Relaxed structures from a DFT study of a free-standing (111) film of 8 cation layers cut from monoclinic (P21/c) ZrO2; in-plane lattice relaxed, with areas as cut, bare

They can include metastable forms, forms that only their symmetry keeps from distorting, and reference structures, such as a clean host or a free molecule. Many lattices were held, and may come from another functional. Learned potentials proposed many of the starting structures, and made any amorphous part.

A film (64 O and 32 Zr atoms), relaxed in r2SCAN+rVV10 with the lattice free:
96
Lattice="7.2467 0.0522 0 -3.0665 6.7076 0 0 0 36.2" pbc="T T F"
O -1.113 6.107 6.981
O 1.809 5.446 7.245
O -0.315 1.279 7.317
O 3.479 2.096 7.501
Zr 1.643 1.102 7.941
Zr 5.191 0.728 7.995
Zr -0.097 4.871 8.18
Zr 3.206 4.16 8.254
O 1.307 3.257 8.598
O 5.258 4.144 8.642
O 0.195 6.656 9.116
O 3.167 6.018 9.251
O 5.438 1.683 9.801
O 1.12 1.01 10.001
O 3.273 3.486 10.225
O -0.112 4.42 10.414
Zr 5.281 3.474 10.753
Zr 1.39 2.972 10.859
Zr 6.492 0.287 11.02
Zr -0.426 6.512 11.135
O -2.308 5.512 11.475
O 1.555 6.54 11.665
O -0.437 2.215 11.872
O 2.41 1.563 12.127
O 1.826 3.992 12.611
O 4.684 3.315 12.843
O -0.373 5.662 13.122
O 3.497 6.725 13.288
Zr -2.257 5.221 13.73
Zr 1.607 5.734 13.666
Zr 6.204 2.108 13.947
Zr 2.816 2.574 13.881
O 4.313 1.126 14.328
O 0.929 2.148 14.513
O 3.126 4.528 14.75
O -1.303 3.788 15.013
O -1.828 6.264 15.466
O 1.001 5.584 15.73
O 6.261 1.245 15.95
O 2.875 2.288 16.141
Zr 0.981 1.299 16.518
Zr 4.373 0.845 16.593
Zr -0.867 4.838 16.744
Zr 2.523 4.379 16.82
O 0.63 3.392 17.195
O 4.491 4.487 17.384
O 2.508 0.096 17.613
O 2.261 6.117 17.881
O 4.81 1.889 18.319
O 0.383 1.151 18.587
O 2.582 3.519 18.816
O -0.804 4.562 19.004
Zr 4.55 3.628 19.38
Zr 0.693 3.116 19.456
Zr 5.764 0.454 19.606
Zr -1.157 6.658 19.682
O 4.197 5.72 20.058
O 3.877 0.055 20.249
O 6.071 2.422 20.469
O 1.653 1.691 20.735
O 1.129 4.168 21.186
O 3.946 3.481 21.45
O -1.105 5.805 21.686
O 5.824 0.175 21.871
Zr 4.255 5.436 22.318
Zr 0.866 5.899 22.253
Zr 5.466 2.274 22.533
Zr 2.084 2.737 22.47
O 3.574 1.283 22.912
O 0.198 2.296 23.077
O 2.387 4.694 23.357
O 5.242 4.016 23.591
O -2.584 6.396 24.071
O 0.261 5.742 24.328
O 5.517 1.467 24.534
O 2.133 2.447 24.724
Zr 0.251 1.447 25.065
Zr 3.646 1.016 25.179
Zr -1.567 4.985 25.34
Zr 1.787 4.538 25.447
O -0.065 3.538 25.786
O 3.795 4.529 25.975
O 1.769 0.242 26.198
O 1.63 6.328 26.4
O 3.905 1.996 26.947
O -0.371 1.304 27.084
O 1.811 3.867 27.558
O -1.483 4.704 27.601
Zr 3.863 3.855 27.946
Zr -0.08 3.09 28.02
Zr 4.944 0.581 28.205
Zr 1.246 0.15 28.258
O 3.591 5.916 28.699
O 0.137 6.683 28.883
O 5.26 2.568 28.956
O 0.935 1.853 29.219
